Relaxed surfaces of MgGeN2 (Pna21)

Miller indices refer to the conventional cell with roughly a = 5.5 Å, b = 6.6 Å, c = 5.2 Å. A slab's termination, or an adsorbate's site, needn't be the most stable one. Unless it was free, the lattice is the bulk crystal's, which may come from another functional.

A (100) slab (8 Ge, 8 Mg and 16 N atoms), relaxed in PBEsol:
32
Lattice="5.1771 0 0 0 6.6249 0 0 0 23.6747" pbc="T T F"
N 4.675 2.395 7.156
Mg 2.682 2.483 7.271
N 4.477 5.898 7.506
Ge 2.731 5.837 7.693
N 1.867 0.745 8.026
Ge 5.15 0.933 8.05
Mg 5.169 4.074 8.109
N 2.071 4.237 8.26
N 4.697 0.934 9.931
Mg 2.594 0.843 10.055
N 4.488 4.002 10.144
Ge 2.637 4.11 10.1
N 1.89 2.596 10.821
Ge 0.022 2.454 10.869
Mg 5.174 5.796 10.882
N 2.097 5.661 10.99
N 4.686 2.349 12.685
Mg 2.586 2.484 12.793
Ge 2.61 5.766 12.805
N 4.478 5.909 12.853
N 1.899 0.69 13.53
Ge 0.048 0.797 13.575
Mg 0.006 4.155 13.62
N 2.108 4.246 13.743
N 4.66 0.924 15.415
Mg 2.581 0.761 15.565
N 4.456 4.058 15.649
Ge 2.561 4.246 15.625
Ge 0.142 2.525 15.982
N 1.888 2.586 16.168
Mg 0.094 5.795 16.404
N 2.086 5.708 16.519

A (010) slab (8 Ge, 8 Mg and 16 N atoms), relaxed in PBEsol:
32
Lattice="5.1771 0 0 0 5.5016 0 0 0 26.1619" pbc="T T F"
N 4.669 4.987 7.131
Mg 2.659 4.986 7.304
N 1.876 3.097 7.435
Ge 0.113 3.417 7.587
N 4.467 2.374 8.843
Mg 0.004 0.471 8.87
Ge 2.602 2.323 8.944
N 2.098 0.528 9.041
N 2.094 3.277 10.489
Mg 5.166 3.193 10.648
Ge 2.626 5.076 10.575
N 4.492 5.157 10.695
N 1.899 0.308 12.118
Ge 0.035 0.377 12.242
Mg 2.583 2.262 12.255
N 4.682 2.169 12.395
N 4.682 4.919 13.767
Ge 0.035 3.128 13.919
Mg 2.583 5.013 13.907
N 1.899 3.059 14.044
Mg 5.166 0.442 15.514
N 4.492 2.406 15.467
Ge 2.626 2.325 15.587
N 2.094 0.526 15.673
N 2.098 3.278 17.121
Ge 2.602 5.074 17.218
Mg 0.004 3.222 17.292
N 4.467 5.125 17.319
Ge 0.113 0.667 18.575
N 1.876 0.347 18.727
Mg 2.659 2.236 18.858
N 4.669 2.236 19.031

A (120) slab (16 Ge, 16 Mg and 32 N atoms), relaxed in PBEsol:
64
Lattice="5.1771 0 0 0 12.8436 0 0 0 24.1198" pbc="T T F"
N 1.925 11.017 7.141
N 2.047 1.6 7.277
Mg 0.067 1.421 7.441
N 1.914 7.689 7.433
Mg 0.069 4.607 7.456
N 2.076 4.65 7.513
Ge 0.281 11.014 7.633
Ge 0.185 7.818 7.693
N 4.648 9.415 8.148
Mg 2.577 12.697 8.097
N 4.471 6.351 8.214
Mg 2.616 9.451 8.179
Ge 2.56 3.001 8.26
Ge 2.585 6.194 8.294
N 4.634 12.485 8.337
N 4.455 3.044 8.452
N 1.882 2.939 10.043
N 2.098 6.313 10.125
Ge 0.037 2.91 10.155
Mg 5.174 6.126 10.244
N 1.886 12.431 10.163
Ge 0.031 12.576 10.164
Mg 0.005 9.408 10.26
N 2.101 9.401 10.287
N 4.66 1.311 10.972
Mg 2.563 1.316 11.09
Mg 2.575 4.516 11.1
Ge 2.618 7.803 11.117
Ge 2.605 11.02 11.112
N 4.472 11.135 11.066
N 4.661 4.378 11.203
N 4.485 7.777 11.286
N 1.897 7.659 12.833
N 2.072 11.057 12.917
Mg 5.151 1.276 13.03
Ge 0.017 4.415 13.008
Ge 0.029 7.633 13.002
Mg 5.163 10.92 13.019
N 2.072 1.281 13.148
N 1.883 4.3 13.054
N 4.69 6.034 13.832
Mg 2.594 6.028 13.859
Mg 2.586 9.309 13.876
Ge 2.62 2.86 13.955
N 4.475 3.005 13.957
N 4.687 9.122 13.995
Ge 2.625 12.526 13.964
N 4.471 12.496 14.077
N 1.866 12.391 15.668
N 2.045 2.951 15.783
Ge 5.174 9.242 15.826
Mg 0.027 5.985 15.941
N 1.882 9.084 15.906
Ge 5.149 12.435 15.86
Mg 5.165 2.738 16.022
N 2.059 6.021 15.972
Ge 2.774 7.617 16.427
Ge 2.869 4.422 16.487
N 4.664 10.786 16.607
Mg 2.655 1.171 16.679
N 4.502 7.746 16.687
Mg 2.658 10.829 16.664
N 4.636 0.992 16.843
N 4.513 4.419 16.978

A (110) slab (12 Ge, 12 Mg and 24 N atoms), relaxed in PBEsol with the first 16 atoms held:
48
Lattice="5.1771 0 0 0 8.6114 0 0 0 26.3222" pbc="T T F"
Mg 0 3.183 11.392
N 2.101 3.134 11.545
Ge 2.628 1.35 11.785
N 4.492 1.301 11.924
N 1.903 6.026 12.43
Ge 0.039 6.172 12.408
N 4.492 4.518 12.829
Ge 2.628 4.372 12.851
N 1.903 0.632 13.334
Ge 0.039 0.583 13.473
N 4.689 7.41 13.713
Mg 2.589 7.361 13.866
Mg 0 3.649 14.581
N 2.101 3.809 14.561
N 4.689 1.639 14.93
Mg 2.589 1.799 14.91
Mg 0.069 8.241 7.234
N 2.081 8.242 7.261
N 4.482 6.441 7.693
Ge 2.729 6.676 7.852
N 1.893 2.536 8.228
Ge 0.091 2.671 8.221
N 4.481 1.007 8.517
Ge 2.609 0.903 8.567
N 1.895 5.716 9.112
Ge 0.027 5.684 9.234
N 4.683 3.922 9.481
Mg 2.599 3.835 9.624
N 2.117 0.295 10.286
Mg 0.003 0.153 10.36
N 4.695 6.747 10.67
Mg 2.601 6.927 10.762
N 2.103 6.669 15.743
Mg 5.176 6.72 15.67
Ge 2.632 4.895 16.026
N 4.49 4.829 16.11
N 1.891 0.949 16.65
Ge 0.028 1.115 16.694
Ge 2.602 7.894 17.138
N 4.477 8.069 17.074
N 1.89 4.17 17.585
Ge 5.175 4.142 17.749
N 4.655 2.367 17.921
Mg 2.637 2.312 17.963
Mg 0.059 7.154 18.767
N 2.072 7.367 18.789
Mg 2.641 5.467 19.036
N 4.648 5.24 19.104

A (210) slab (20 Ge, 20 Mg and 40 N atoms), relaxed in PBEsol with the first 27 atoms held:
80
Lattice="5.1771 0 0 0 14.3465 0 0 0 26.4995" pbc="T T F"
Mg 0 7.156 11.141
N 2.101 7.315 11.168
N 4.689 11.006 11.421
Mg 2.589 10.914 11.552
N 1.903 12.869 11.599
Ge 0.039 12.782 11.718
Ge 2.628 2.239 12.241
N 4.492 2.385 12.263
N 1.903 3.944 12.327
Ge 0.039 4.09 12.349
Ge 2.628 7.894 12.872
N 4.492 7.806 12.99
Mg 0 9.762 13.037
N 2.101 9.67 13.169
N 4.689 13.361 13.421
Mg 2.589 13.519 13.449
Mg 0 1.038 13.681
N 2.101 1.196 13.709
N 4.689 4.888 13.961
Mg 2.589 4.795 14.093
N 1.903 6.751 14.14
Ge 0.039 6.664 14.259
Ge 2.628 10.467 14.781
N 4.492 10.613 14.803
N 1.903 12.172 14.867
Ge 0.039 12.318 14.889
Ge 2.628 1.775 15.412
Ge 2.659 0.148 7.231
N 4.477 0.241 7.183
N 1.917 1.835 7.25
Ge 0.166 1.742 7.545
N 4.501 5.78 7.927
Mg 0.049 7.701 8.026
Ge 2.743 5.952 8.144
N 2.073 7.604 8.08
N 4.687 11.19 8.271
Mg 2.683 11.358 8.399
Mg 0.001 13.114 8.526
N 2.094 13.376 8.603
N 4.704 2.812 8.864
Mg 2.636 2.7 8.991
Ge 0.056 4.592 9.149
N 1.919 4.63 9.051
Ge 2.631 8.413 9.725
N 4.486 8.507 9.727
Ge 0 10.272 9.744
N 1.886 10.079 9.776
Ge 2.649 13.994 10.338
N 4.509 13.917 10.401
N 2.122 1.446 10.586
Mg 0.02 1.502 10.556
N 4.697 5.124 10.848
Mg 2.604 5.303 10.996
N 4.487 1.684 15.479
Mg 5.174 3.621 15.602
N 2.105 3.559 15.669
N 4.697 7.219 15.97
Mg 2.583 7.385 16.015
Mg 0.001 9.283 16.189
N 2.12 9.405 16.241
N 4.677 13.129 16.473
N 1.891 0.627 16.662
Mg 2.59 13.03 16.66
Ge 0.013 0.57 16.83
Ge 2.591 4.258 17.385
N 4.474 4.448 17.381
N 1.892 6.012 17.427
Ge 0.032 6.127 17.447
Ge 2.559 10.13 17.98
N 4.453 10.013 18.11
Mg 0.042 11.957 18.102
N 2.054 11.833 18.194
N 4.667 1.07 18.495
Mg 2.651 1.336 18.478
Mg 0.063 3.017 18.701
N 2.076 3.24 18.786
N 4.634 6.997 19.024
Ge 0.112 8.672 18.972
Mg 2.618 6.95 19.077
N 1.869 8.819 19.147

A (110) slab (24 Ge, 24 Mg and 48 N atoms), relaxed in PBEsol:
96
Lattice="5.1771 0 0 0 17.2228 0 0 0 27.3861" pbc="T T F"
N 2.042 0.195 7.138
Mg 0.056 17.115 7.242
N 4.648 15.202 7.489
Mg 2.648 15.535 7.53
Mg 0.071 3.01 8.289
N 2.082 3.058 8.343
Mg 0.03 11.882 8.274
N 2.054 11.773 8.376
Ge 2.564 1.228 8.51
N 4.456 1.22 8.712
N 4.492 10 8.771
Ge 2.731 10.219 8.912
Ge 5.16 14.808 9.163
N 1.918 5.993 9.293
N 1.869 14.637 9.263
Ge 2.586 4.269 9.582
N 4.476 4.47 9.559
Ge 0.179 6.031 9.558
Ge 2.622 13.047 9.695
N 4.473 13.115 9.696
N 1.88 0.631 10.19
N 1.914 9.216 10.176
Ge 0.028 0.537 10.285
Ge 0.051 9.216 10.276
N 4.693 7.424 10.524
Mg 2.626 7.336 10.643
N 4.672 15.991 10.58
Mg 2.566 15.982 10.69
Mg 0.003 3.579 11.415
N 2.107 3.81 11.361
Mg 0.001 12.287 11.428
N 2.102 12.41 11.416
N 4.667 1.622 11.747
Mg 2.577 1.769 11.714
N 4.702 10.232 11.758
Mg 2.603 10.438 11.803
Mg 0.023 6.701 12.491
Mg 5.166 15.312 12.462
N 2.117 6.668 12.581
N 2.09 15.245 12.633
Ge 2.631 4.855 12.809
N 4.499 4.828 12.943
Ge 2.625 13.482 12.874
N 4.49 13.406 13.023
N 1.888 0.93 13.489
Ge 0.026 1.068 13.457
N 1.911 9.536 13.503
Ge 0.05 9.693 13.483
Ge 2.638 7.881 13.903
N 4.499 8.038 13.883
Ge 2.614 16.506 13.929
N 4.476 16.643 13.897
N 1.902 4.168 14.363
N 1.91 12.746 14.443
Ge 0.036 4.092 14.512
Ge 0.042 12.719 14.577
N 4.678 2.329 14.753
N 4.705 10.906 14.805
Mg 2.577 2.262 14.924
Mg 2.611 10.873 14.895
Mg 0.014 7.136 15.583
N 2.114 7.342 15.628
N 2.079 15.952 15.639
Mg 5.166 15.805 15.672
N 4.69 5.164 15.97
Mg 2.59 5.286 15.958
N 4.695 13.764 16.025
Mg 2.591 13.995 15.971
Mg 5.155 1.592 16.696
Mg 0.037 10.238 16.743
N 2.083 1.583 16.806
N 2.105 10.15 16.862
Ge 2.64 8.358 17.11
Ge 2.617 17.037 17.101
N 4.502 8.358 17.21
N 4.469 16.943 17.196
Ge 0.033 4.527 17.691
N 1.884 4.459 17.69
Ge 2.768 11.543 17.828
N 1.888 13.104 17.827
Ge 5.175 13.304 17.804
N 4.457 2.937 18.123
N 4.507 11.581 18.093
Ge 2.571 2.766 18.223
Ge 0.142 7.355 18.474
N 1.904 7.574 18.615
N 1.867 16.354 18.674
Ge 5.153 16.346 18.876
N 4.642 5.801 19.01
N 4.67 14.515 19.043
Mg 2.619 5.692 19.112
Mg 2.66 14.564 19.097
Mg 0.059 2.038 19.856
N 2.06 2.372 19.898
Mg 2.644 0.459 20.144
N 4.63 0.156 20.248

A (210) slab (40 Ge, 40 Mg and 80 N atoms), relaxed in PBEsol:
160
Lattice="5.1771 0 0 0 28.693 0 0 0 27.1302" pbc="T T F"
N 4.512 0.301 7.103
N 1.941 1.895 7.179
Ge 2.745 0.304 7.396
Ge 0.179 1.829 7.483
N 4.508 5.89 7.908
Mg 0.048 7.839 8.026
N 4.437 19.971 8
Ge 2.75 6.072 8.127
N 2.07 7.711 8.084
Mg 0.022 21.822 8.056
N 2.039 21.806 8.094
Ge 2.683 20.117 8.181
N 4.696 25.543 8.226
Mg 2.695 25.632 8.344
N 4.667 11.352 8.353
Mg 2.66 11.642 8.477
Mg 0.014 27.44 8.459
N 2.107 27.721 8.482
Mg 0.055 13.278 8.72
N 2.068 13.563 8.707
N 4.723 2.889 8.795
Mg 2.645 2.815 8.971
N 1.927 4.721 9.007
N 4.621 16.965 8.976
Ge 0.066 4.697 9.116
Mg 2.607 16.83 9.06
N 1.843 18.795 9.061
Ge 5.12 18.662 9.183
Ge 2.635 8.541 9.724
N 4.487 8.606 9.739
Ge 2.611 22.67 9.671
N 4.474 22.816 9.679
N 1.885 24.371 9.712
Ge 0.005 24.554 9.667
N 1.882 10.188 9.809
Ge 5.169 10.395 9.78
Ge 2.666 28.335 10.278
N 4.518 28.262 10.301
Ge 2.574 13.998 10.382
N 2.139 1.45 10.472
Mg 0.037 1.495 10.481
N 4.454 13.93 10.573
Mg 5.148 15.875 10.577
N 4.706 5.191 10.823
N 2.055 15.768 10.774
N 4.687 19.443 10.912
Mg 2.608 5.382 10.971
Mg 2.567 19.544 10.978
Mg 0.003 7.265 11.141
Mg 5.157 21.455 11.131
N 2.096 21.618 11.147
N 2.111 7.395 11.158
N 4.694 25.323 11.351
N 4.678 11.019 11.523
Mg 2.587 25.206 11.492
N 1.905 27.198 11.473
Mg 2.578 10.98 11.603
Ge 0.027 27.08 11.619
Ge 0.024 12.801 11.81
N 1.876 12.886 11.757
N 4.494 2.404 12.143
Ge 2.632 2.233 12.156
N 1.908 3.946 12.228
Ge 0.048 4.097 12.288
Ge 2.612 16.58 12.333
N 4.469 16.729 12.401
N 1.878 18.277 12.431
Ge 0.013 18.437 12.404
Ge 2.63 7.923 12.891
Ge 2.616 22.218 12.854
N 4.495 7.83 13.017
N 4.48 22.138 12.976
Mg 5.17 24.088 12.974
Mg 5.176 9.798 13.07
N 2.088 23.996 13.107
N 2.096 9.681 13.24
N 4.685 27.712 13.283
Mg 2.591 27.852 13.369
Mg 2.584 13.544 13.529
Mg 5.173 1.013 13.601
N 2.085 1.187 13.569
N 4.674 13.37 13.561
Mg 0.003 15.399 13.761
N 2.096 15.539 13.847
N 4.684 4.876 13.89
N 4.676 19.254 14.023
Mg 2.588 4.76 14.06
N 1.906 6.727 14.113
Ge 0.041 6.634 14.239
Mg 2.582 19.162 14.157
N 1.891 21.112 14.154
Ge 0.027 21.032 14.276
Ge 2.602 24.813 14.727
N 4.467 24.973 14.7
N 1.88 26.522 14.729
Ge 2.636 10.46 14.842
Ge 0.023 26.67 14.797
N 4.497 10.611 14.902
N 1.906 12.154 14.987
Ge 0.044 12.324 14.975
Ge 2.612 1.757 15.32
N 4.464 1.671 15.373
Mg 5.167 3.578 15.528
Ge 2.615 16.171 15.511
N 2.09 3.539 15.607
Mg 5.175 18.044 15.638
N 4.494 16.053 15.657
N 2.106 17.927 15.78
N 4.699 7.162 15.972
Mg 2.592 7.292 15.99
N 4.684 21.632 15.984
Mg 2.569 21.795 15.999
Mg 0.02 9.175 16.159
Mg 5.156 23.706 16.153
N 2.099 23.807 16.218
N 2.118 9.366 16.307
N 4.644 27.482 16.356
N 1.865 0.627 16.557
Mg 2.625 13.063 16.65
Mg 2.559 27.375 16.553
Ge 5.163 0.559 16.748
N 4.728 13.108 16.658
N 1.929 14.988 16.829
Ge 0.077 14.915 16.852
N 4.47 4.37 17.321
Ge 2.58 4.162 17.35
Ge 0.047 6.016 17.406
N 1.898 5.951 17.391
N 4.474 18.879 17.418
Ge 2.594 18.696 17.463
N 1.885 20.434 17.451
Ge 0.023 20.58 17.46
Ge 2.531 24.589 17.947
Ge 2.655 9.86 18.014
N 4.516 9.836 18.123
N 4.431 24.455 18.069
Mg 0.018 26.42 18.07
Mg 0.056 11.742 18.159
N 2.032 26.285 18.154
N 2.134 11.668 18.335
N 4.656 0.994 18.423
Mg 2.643 1.28 18.411
N 4.696 15.529 18.649
Mg 0.071 2.916 18.654
Mg 2.603 15.81 18.671
N 2.078 3.205 18.777
Mg 0.106 17.618 18.787
N 2.107 17.707 18.904
Ge 0.094 23.133 18.949
N 4.659 6.846 19.047
Ge 0.161 8.485 19.003
N 4.628 21.444 19.036
Mg 2.637 6.718 19.104
Mg 2.611 21.428 19.074
N 1.849 23.28 19.131
N 1.92 8.668 19.222
Ge 2.768 12.728 19.647
Ge 0.157 14.253 19.734
N 4.53 12.662 19.952
N 1.923 14.257 20.027
